Relaxed point defects in Cd2ZnTe2Se (Cmc21)

Each is one defect in a periodic cell, named by the atoms that it adds and removes. Nearby atoms may have rearranged, and its site needn't be the most stable one. Unless it was free, the lattice is the bulk crystal's, which may come from another functional.

One interstitial Cl atom (Cd24ClSe12Te24Zn12, net moment 1 μB), relaxed in r2SCAN+rVV10 with the lattice free:
73
Lattice="-13.3318 -0.0148 0.0111 -13.3438 -0.038 14.4172 -6.6592 11.3631 7.1903" pbc="T T T"
Zn -13.325 2.685 3.454
Cd -8.748 2.158 3.582
Cd -4.561 2.432 3.603
Te -8.735 4.982 3.751
Te -15.399 1.34 4.393
Te -11.274 1.296 4.385
Te -4.597 5.135 4.395
Se -6.607 1.02 4.567
Se -13.288 4.866 4.589
Cl -8.888 6.934 5.895
Zn -6.648 1.075 7.043
Zn -6.755 8.538 6.974
Zn -13.37 4.828 7.074
Cd -15.421 1.261 7.215
Cd -11.252 1.348 7.21
Cd -17.932 5.068 7.236
Cd -11.213 8.799 7.191
Cd -15.431 8.928 7.215
Cd -8.826 5.235 7.82
Te -8.745 2.45 7.923
Te -15.451 6.189 7.95
Te -17.96 9.944 7.926
Te -17.901 2.361 8
Te -8.75 9.98 7.96
Se -13.304 10.228 8.135
Se -13.36 2.635 8.175
Te -11.443 6.182 8.237
Se -19.873 6.463 8.355
Zn -13.29 10.202 10.603
Zn -13.346 2.634 10.654
Cd -17.878 9.959 10.736
Cd -22.072 2.423 10.783
Cd -17.888 2.359 10.827
Cd -15.41 6.186 10.764
Zn -19.91 6.459 10.803
Cd -22.044 9.991 10.783
Cd -11.285 6.2 11.048
Te -15.402 1.276 11.604
Te -11.225 1.363 11.572
Te -22.053 5.12 11.636
Te -17.851 5.064 11.624
Te -15.386 8.895 11.55
Te -11.199 8.951 11.6
Se -20.008 1.062 11.764
Se -13.395 4.804 11.809
Se -19.961 8.684 11.786
Zn -19.996 1.013 14.243
Zn -19.957 8.685 14.242
Zn -13.39 4.82 14.27
Cd -24.604 1.255 14.409
Cd -15.425 1.294 14.429
Cd -17.849 5.06 14.428
Cd -24.581 8.938 14.426
Cd -15.411 8.868 14.372
Cd -22.083 5.098 14.485
Te -24.627 6.192 15.093
Te -22.096 2.336 15.166
Te -17.926 2.354 15.201
Te -22.066 9.934 15.22
Te -17.869 10.003 15.159
Te -15.411 6.187 15.252
Se -19.93 6.466 15.27
Se -26.668 2.624 15.397
Se -26.694 10.244 15.362
Zn -19.927 6.478 17.735
Zn -26.667 10.235 17.838
Cd -24.631 6.22 17.923
Cd -17.83 10.023 17.973
Cd -28.759 6.159 18.098
Cd -22.054 9.904 18.056
Te -28.719 8.889 18.804
Te -24.61 8.91 18.766
Se -19.873 8.645 18.898
